Relaxed crystal structures

Sr2VMoO6 (Fm-3m), relaxed in r2SCAN:
{"group": "Fm-3m", "cell": {"a": 7.836}, "sites": [["Sr", "8c", 0.25, 0.25, 0.25], ["V", "4a", 0, 0, 0], ["Mo", "4b", 0.5, 0.5, 0.5], ["O", "24e", 0.2511, 0, 0]]}

CaLaVMoO6 (P21), relaxed in r2SCAN:
{"group": "P2_1", "cell": {"a": 5.528, "b": 5.661, "c": 7.679, "beta": 90.11}, "sites": [["La", "2a", 0.7429, 0.035, 0.0011], ["Ca", "2a", 0.7714, 0.9488, 0.4999], ["V", "2a", 0.2528, -0.004, 0.7407], ["Mo", "2a", 0.748, 0.4955, 0.7409], ["O", "2a", 0.8191, 0.4813, 0.0024], ["O", "2a", 0.6793, 0.5101, 0.4952], ["O", "2a", 0.457, 0.2813, 0.7905], ["O", "2a", 0.0469, 0.7038, 0.7093], ["O", "2a", 0.461, 0.2867, 0.2098], ["O", "2a", 0.0432, 0.6994, 0.2896]]}

Ba3LaV2Mo2O12 (Pn-3m), relaxed in r2SCAN:
{"group": "Pn-3m", "origin": 2, "cell": {"a": 7.991}, "sites": [["La", "2a", 0.25, 0.25, 0.25], ["Ba", "6d", 0.25, 0.75, 0.75], ["V", "4b", 0, 0, 0], ["Mo", "4c", 0.5, 0.5, 0.5], ["O", "24k", 0.0052, 0.0052, 0.2518]]}

BaLaVMoO6 (F-43m), relaxed in r2SCAN:
{"group": "F-43m", "cell": {"a": 7.963}, "sites": [["Ba", "4c", 0.25, 0.25, 0.25], ["La", "4d", 0.75, 0.75, 0.75], ["V", "4a", 0, 0, 0], ["Mo", "4b", 0.5, 0.5, 0.5], ["O", "24f", 0.2482, 0, 0]]}

SrLaNbVO6 (P21), relaxed in r2SCAN:
{"group": "P2_1", "cell": {"a": 7.95, "b": 5.627, "c": 5.61, "beta": 90.07}, "sites": [["La", "2a", 0.2114, 0.995, 0.7618], ["Sr", "2a", 0.7637, -0.0034, 0.7358], ["V", "2a", -0.0004, 0.4941, 0.7499], ["Nb", "2a", 0.5008, 0.4959, 0.7508], ["O", "2a", 0.254, 0.0394, 0.2438], ["O", "2a", 0.7454, 0.9425, 0.2559], ["O", "2a", 0.0232, 0.7335, 0.0104], ["O", "2a", 0.9778, 0.2557, 0.4881], ["O", "2a", 0.4772, 0.7048, 0.0408], ["O", "2a", 0.5321, 0.2912, 0.454]]}

BaLaNbVO6 (P-421m), relaxed in r2SCAN:
{"group": "P-42_1m", "cell": {"a": 5.672, "c": 8.067}, "sites": [["Ba", "2c", 0, 0.5, 0.2559], ["La", "2c", 0, 0.5, 0.7014], ["Nb", "2a", 0, 0, 0], ["V", "2b", 0, 0, 0.5], ["O", "4d", 0, 0, 0.2456], ["O", "4e", 0.2131, 0.7131, 0.9878], ["O", "4e", 0.2555, 0.7555, 0.4985]]}

BaNdNbVO6 (P-421m), relaxed in r2SCAN:
{"group": "P-42_1m", "cell": {"a": 5.642, "c": 8.054}, "sites": [["Ba", "2c", 0, 0.5, 0.2577], ["Nd", "2c", 0, 0.5, 0.7079], ["Nb", "2a", 0, 0, 0], ["V", "2b", 0, 0, 0.5], ["O", "4d", 0, 0, 0.2456], ["O", "4e", 0.2009, 0.7009, 0.9806], ["O", "4e", 0.2765, 0.7765, 0.4916]]}

BaLaNbVO6 (I-4), relaxed in r2SCAN:
{"group": "I-4", "cell": {"a": 5.673, "c": 8.119}, "sites": [["V", "2a", 0, 0, 0], ["Nb", "2b", 0, 0, 0.5], ["Ba", "2c", 0, 0.5, 0.25], ["La", "2d", 0, 0.5, 0.75], ["O", "4e", 0, 0, 0.2534], ["O", "8g", 0.2113, 0.2978, 0.986]]}
